Relaxed structures: P63/mmc MoS2(0001) on R-3 ZnSnF6(01-12)

6 cells of MoS2(0001) on 2 of ZnSnF6(01-12), with [1-100] along [01-1-1]; the film is strained by +5.0% and −0.3% in the plane and −0.6% along its normal. The learned potential PET-MAD placed the film on the substrate, for up to three pairs of terminations. DFT then relaxed up to 6 Å on each side of the interface, with the rest of the substrate held and the rest of the film rigid, and the same atoms of each slab alone.

The strained slab of P63/mmc MoS2(0001) alone (24 Mo and 48 S atoms), relaxed in r2SCAN+rVV10:
72
Lattice="0 5.4848 0 -10.0001 0 0 0 0 34.56" pbc="T T F"
S -9.187 1.272 6.538
S -5.854 1.272 6.539
S -2.521 1.272 6.539
S -7.521 4.015 6.538
S -4.187 4.015 6.539
S -0.854 4.015 6.539
Mo -7.521 2.172 8.069
Mo -4.187 2.171 8.069
Mo -0.854 2.171 8.069
Mo -9.187 4.914 8.07
Mo -5.854 4.914 8.07
Mo -2.52 4.913 8.07
S -9.187 1.273 9.598
S -5.854 1.273 9.598
S -2.52 1.273 9.598
S -7.52 4.015 9.599
S -4.187 4.015 9.598
S -0.854 4.015 9.598
S -7.52 0.44 12.638
S -4.186 0.44 12.638
S -0.853 0.44 12.638
S -9.186 3.182 12.638
S -5.853 3.182 12.638
S -2.52 3.182 12.638
Mo -7.52 2.283 14.174
Mo -4.186 2.283 14.174
Mo -0.853 2.283 14.174
Mo -9.186 5.025 14.174
Mo -5.853 5.025 14.174
Mo -2.519 5.025 14.174
S -7.52 0.44 15.711
S -4.187 0.44 15.711
S -0.853 0.44 15.711
S -9.187 3.183 15.711
S -5.854 3.183 15.711
S -2.52 3.183 15.711
S -7.522 2.277 18.803
S -4.189 2.277 18.803
S -0.856 2.277 18.803
S -9.189 5.02 18.803
S -5.856 5.02 18.803
S -2.522 5.02 18.803
Mo -7.522 0.434 20.339
Mo -4.189 0.434 20.339
Mo -0.855 0.434 20.339
Mo -9.189 3.176 20.339
Mo -5.855 3.176 20.339
Mo -2.522 3.176 20.339
S -7.523 2.277 21.875
S -4.189 2.277 21.875
S -0.856 2.277 21.875
S -9.189 5.02 21.875
S -5.856 5.02 21.875
S -2.523 5.02 21.875
S -7.522 0.434 24.926
S -4.189 0.434 24.926
S -0.856 0.434 24.926
S -9.189 3.176 24.926
S -5.856 3.176 24.926
S -2.522 3.176 24.926
Mo -7.522 2.279 26.463
Mo -4.189 2.279 26.463
Mo -0.856 2.279 26.463
Mo -9.189 5.021 26.463
Mo -5.856 5.021 26.463
Mo -2.522 5.021 26.463
S -7.522 0.435 27.998
S -4.188 0.435 27.998
S -0.855 0.435 27.998
S -9.188 3.177 27.998
S -5.855 3.177 27.998
S -2.522 3.177 27.998
